Relaxed structures: Pnma Ca2Si(100) on I41/amd HfSiO4(110)

2 cells of Ca2Si(100) on 3 of HfSiO4(110), with [010] along [1-10]; the film is strained by −0.6% and −3.6% in the plane and +1.6% along its normal. The learned potential PET-MAD placed the film on the substrate, for up to three pairs of terminations. DFT then relaxed up to 6 Å on each side of the interface, with the rest of the substrate held and the rest of the film rigid, and the same atoms of each slab alone.

The interface (48 Ca, 24 Hf, 96 O and 48 Si atoms), relaxed in r2SCAN+rVV10:
216
Lattice="-7.7998 5.0152 0 -0.9373 -10.0304 0 0 0 56" pbc="T T F"
O -2.282 -8.952 7.008
O -1.862 -6.105 6.993
O -4.569 -3.937 7.008
O -4.15 -1.09 6.993
O -6.857 1.078 7.008
O -6.438 3.926 6.993
Si -2.08 -7.524 7.79
Si -4.368 -2.509 7.79
Si -6.655 2.507 7.79
Hf -5.983 -5.017 8.051
Hf -0.47 -5.017 8.051
Hf -2.758 -0.002 8.051
O -3.43 -7.818 8.742
O -5.717 -2.802 8.742
O -8.005 2.213 8.742
O -0.745 -7.216 8.76
O -3.033 -2.201 8.76
O -5.32 2.815 8.76
O -4.552 -5.437 9.446
O -7.42 -4.588 9.436
O -1.907 -4.588 9.436
O -6.839 -0.422 9.446
O -1.327 -0.422 9.446
O -4.195 0.427 9.436
Si -3.226 -5.014 10.291
Hf -7.125 -2.506 10.258
Hf -1.613 -2.506 10.258
Si -5.513 0.001 10.291
Si -0.001 0.001 10.291
Hf -3.9 2.509 10.258
O -1.069 -8.669 11.147
O -3.089 -6.378 11.142
O -3.356 -3.654 11.147
O -5.377 -1.362 11.142
O -5.644 1.361 11.147
O -7.664 3.653 11.142
O -5.844 -6.38 11.738
O -6.117 -3.652 11.735
O -0.605 -3.652 11.735
O -8.132 -1.365 11.738
O -2.619 -1.365 11.738
O -2.892 1.363 11.735
Hf -2.081 -7.523 12.6
Si -5.981 -5.015 12.6
Si -0.469 -5.015 12.6
Hf -4.369 -2.508 12.6
Si -2.756 0 12.6
Hf -6.656 2.508 12.6
O -7.285 -5.457 13.458
O -1.773 -5.457 13.458
O -4.677 -4.574 13.458
O -4.06 -0.442 13.458
O -6.964 0.442 13.458
O -1.452 0.442 13.458
O -3.533 -7.081 14.06
O -8.429 -2.949 14.06
O -2.916 -2.949 14.06
O -5.821 -2.066 14.06
O -0.308 -2.066 14.06
O -5.204 2.066 14.06
Hf -3.225 -5.015 14.918
Si -7.125 -2.508 14.918
Si -1.612 -2.508 14.918
Hf -5.512 0 14.918
Hf 0 0 14.918
Si -3.9 2.508 14.918
O -4.976 -6.153 15.776
O -6.985 -3.877 15.776
O -1.473 -3.877 15.776
O -7.264 -1.138 15.776
O -1.752 -1.138 15.776
O -3.761 1.138 15.776
O -1.942 -8.893 16.379
O -2.22 -6.153 16.379
O -4.229 -3.877 16.379
O -4.508 -1.138 16.379
O -6.517 1.138 16.379
O -6.795 3.877 16.379
Si -2.081 -7.523 17.237
Hf -5.981 -5.015 17.237
Hf -0.469 -5.015 17.237
Si -4.369 -2.508 17.237
Hf -2.756 0 17.237
Si -6.656 2.508 17.237
O -3.385 -7.965 18.095
O -0.777 -7.081 18.095
O -5.673 -2.949 18.095
O -3.064 -2.066 18.095
O -7.96 2.066 18.095
O -5.352 2.949 18.095
O -4.529 -5.457 18.697
O -7.433 -4.574 18.697
O -1.921 -4.574 18.697
O -6.816 -0.442 18.697
O -1.304 -0.442 18.697
O -4.208 0.442 18.697
Si -3.225 -5.015 19.555
Hf -7.125 -2.508 19.555
Hf -1.612 -2.508 19.555
Si -5.512 0 19.555
Si 0 0 19.555
Hf -3.9 2.508 19.555
O -1.093 -8.658 20.394
O -3.085 -6.392 20.392
O -3.365 -3.653 20.431
O -5.373 -1.363 20.421
O -5.643 1.369 20.416
O -7.655 3.656 20.434
O -5.815 -6.39 21.041
O -0.585 -3.65 21.018
O -6.143 -3.639 21.035
O -8.087 -1.368 21.004
O -2.647 -1.36 21.033
O -2.927 1.362 21.031
Hf -2.103 -7.534 21.836
Si -5.978 -5.011 21.866
Hf -4.388 -2.47 21.914
Si -8.204 -0.003 21.865
Si -2.819 -0.002 21.903
Hf -6.617 2.479 21.919
O -1.757 -5.485 22.648
O -7.275 -5.468 22.732
O -4.665 -4.548 22.708
O -1.483 0.43 22.724
O -6.917 0.455 22.741
O -4.101 -0.438 22.789
O -8.454 -2.991 23.236
O -3.5 -7.114 23.349
O -2.939 -2.87 23.408
O -0.275 -2.111 23.376
O -5.775 -2.148 23.488
O -5.261 2.173 23.536
Hf -3.167 -5.022 24.01
Hf -0.022 0.003 24.061
Si -7.219 -2.499 24.204
Si -4.787 -7.496 24.344
Si -1.586 -2.527 24.306
Hf -5.55 -0.011 24.375
O -7.48 -1.066 24.848
O -1.569 -4.002 24.994
O -4.72 -6.006 25.075
O -7.237 -3.905 25.062
O -1.492 -1.103 25.13
O -3.756 1.109 25.093
Ca -5.444 -4.231 26.411
Ca -0.859 -5.461 26.704
Ca -2.759 -0.126 26.857
Si -5.697 -0.472 27.279
Ca -6.844 2.37 27.335
Si -2.346 -7.868 28.304
Si -1.866 -2.936 28.355
Si -6.401 -5.556 28.665
Ca -7.315 -2.79 28.919
Ca -3.488 -5.305 29.05
Ca -4.317 1.726 29.811
Ca -0.546 -0.687 29.915
Ca -4.048 -2.116 30.305
Ca -8.182 0.419 30.475
Ca -2.161 -7.603 31.317
Ca -6.076 -5.083 31.466
Si -7.1 -2.375 31.986
Si -3.214 -4.962 32.13
Si -2.759 0.062 32.156
Si -6.658 2.569 32.156
Ca -1.691 -2.565 32.87
Ca -5.591 -0.058 32.87
Ca -4.615 -7.108 33.878
Ca -8.515 -4.601 33.878
Ca -0.944 -5.691 34.207
Ca -4.844 -3.184 34.207
Ca -2.93 -0.204 35.216
Ca -6.83 2.304 35.216
Si -1.857 -2.832 35.93
Si -5.757 -0.324 35.93
Si -2.327 -7.846 36.01
Si -6.227 -5.339 36.01
Ca -3.4 -5.219 36.724
Ca -7.299 -2.711 36.724
Ca -0.475 -0.678 37.733
Ca -4.375 1.83 37.733
Ca -4.147 -2.095 38.062
Ca -8.047 0.413 38.062
Ca -2.16 -7.582 39.069
Ca -6.06 -5.075 39.069
Si -3.229 -4.953 39.784
Si -7.129 -2.445 39.784
Si -2.759 0.062 39.865
Si -6.658 2.569 39.865
Ca -1.691 -2.565 40.578
Ca -5.591 -0.058 40.578
Ca -4.615 -7.108 41.587
Ca -8.515 -4.601 41.587
Ca -0.944 -5.691 41.916
Ca -4.844 -3.184 41.916
Ca -2.93 -0.204 42.925
Ca -6.83 2.304 42.925
Si -1.857 -2.832 43.639
Si -5.757 -0.324 43.639
Si -2.327 -7.846 43.718
Si -6.227 -5.339 43.718
Ca -3.392 -5.214 44.397
Ca -7.292 -2.706 44.397
Ca -0.472 -0.675 45.458
Ca -4.372 1.832 45.458
Ca -4.13 -2.084 45.858
Ca -8.03 0.423 45.858
Ca -2.086 -7.469 46.708
Ca -5.986 -4.961 46.708
Si -3.199 -4.912 47.369
Si -7.099 -2.405 47.369
Si -2.695 0.152 47.811
Si -6.595 2.659 47.811
Ca -1.767 -2.687 48.529
Ca -5.667 -0.179 48.529
Ca -4.647 -7.158 48.937
Ca -8.546 -4.651 48.937

The strained slab of Pnma Ca2Si(100) alone (48 Ca and 24 Si atoms), relaxed in r2SCAN+rVV10:
72
Lattice="-7.7998 5.0152 0 -0.9373 -10.0304 0 0 0 35.84" pbc="T T F"
Ca -0.897 -5.723 6.867
Ca -4.795 -3.216 6.868
Ca -2.829 -0.155 7.238
Ca -6.729 2.353 7.236
Si -1.907 -3.009 7.99
Si -5.808 -0.502 7.99
Si -2.346 -7.975 8.448
Si -6.245 -5.469 8.448
Ca -3.457 -5.417 9.087
Ca -7.358 -2.911 9.085
Ca -0.48 -0.789 9.922
Ca -4.38 1.719 9.92
Ca -4.133 -2.178 10.367
Ca -8.03 0.328 10.366
Ca -2.159 -7.686 11.402
Ca -6.059 -5.178 11.402
Si -3.202 -5.02 12.107
Si -7.102 -2.512 12.106
Si -2.751 -0.032 12.164
Si -6.65 2.475 12.164
Ca -1.683 -2.659 12.878
Ca -5.583 -0.152 12.878
Ca -4.607 -7.202 13.886
Ca -8.507 -4.695 13.886
Ca -0.936 -5.785 14.215
Ca -4.836 -3.278 14.215
Ca -2.922 -0.298 15.224
Ca -6.822 2.21 15.224
Si -1.849 -2.926 15.938
Si -5.749 -0.419 15.938
Si -2.319 -7.94 16.018
Si -6.219 -5.433 16.018
Ca -3.392 -5.313 16.733
Ca -7.291 -2.805 16.733
Ca -0.468 -0.772 17.741
Ca -4.367 1.736 17.741
Ca -4.139 -2.189 18.07
Ca -8.039 0.318 18.07
Ca -2.152 -7.677 19.077
Ca -6.052 -5.169 19.077
Si -3.221 -5.047 19.793
Si -7.121 -2.539 19.793
Si -2.751 -0.032 19.873
Si -6.65 2.475 19.873
Ca -1.683 -2.659 20.587
Ca -5.583 -0.152 20.587
Ca -4.607 -7.202 21.595
Ca -8.507 -4.695 21.595
Ca -0.936 -5.785 21.924
Ca -4.836 -3.278 21.924
Ca -2.922 -0.298 22.933
Ca -6.822 2.21 22.933
Si -1.849 -2.926 23.647
Si -5.749 -0.419 23.647
Si -2.319 -7.94 23.727
Si -6.219 -5.433 23.727
Ca -3.384 -5.308 24.405
Ca -7.284 -2.8 24.405
Ca -0.464 -0.769 25.466
Ca -4.363 1.738 25.466
Ca -4.122 -2.178 25.866
Ca -8.022 0.329 25.866
Ca -2.078 -7.563 26.716
Ca -5.978 -5.055 26.716
Si -3.191 -5.006 27.377
Si -7.091 -2.499 27.377
Si -2.687 0.058 27.819
Si -6.587 2.565 27.819
Ca -1.759 -2.781 28.537
Ca -5.659 -0.273 28.537
Ca -4.639 -7.252 28.945
Ca -8.539 -4.745 28.945
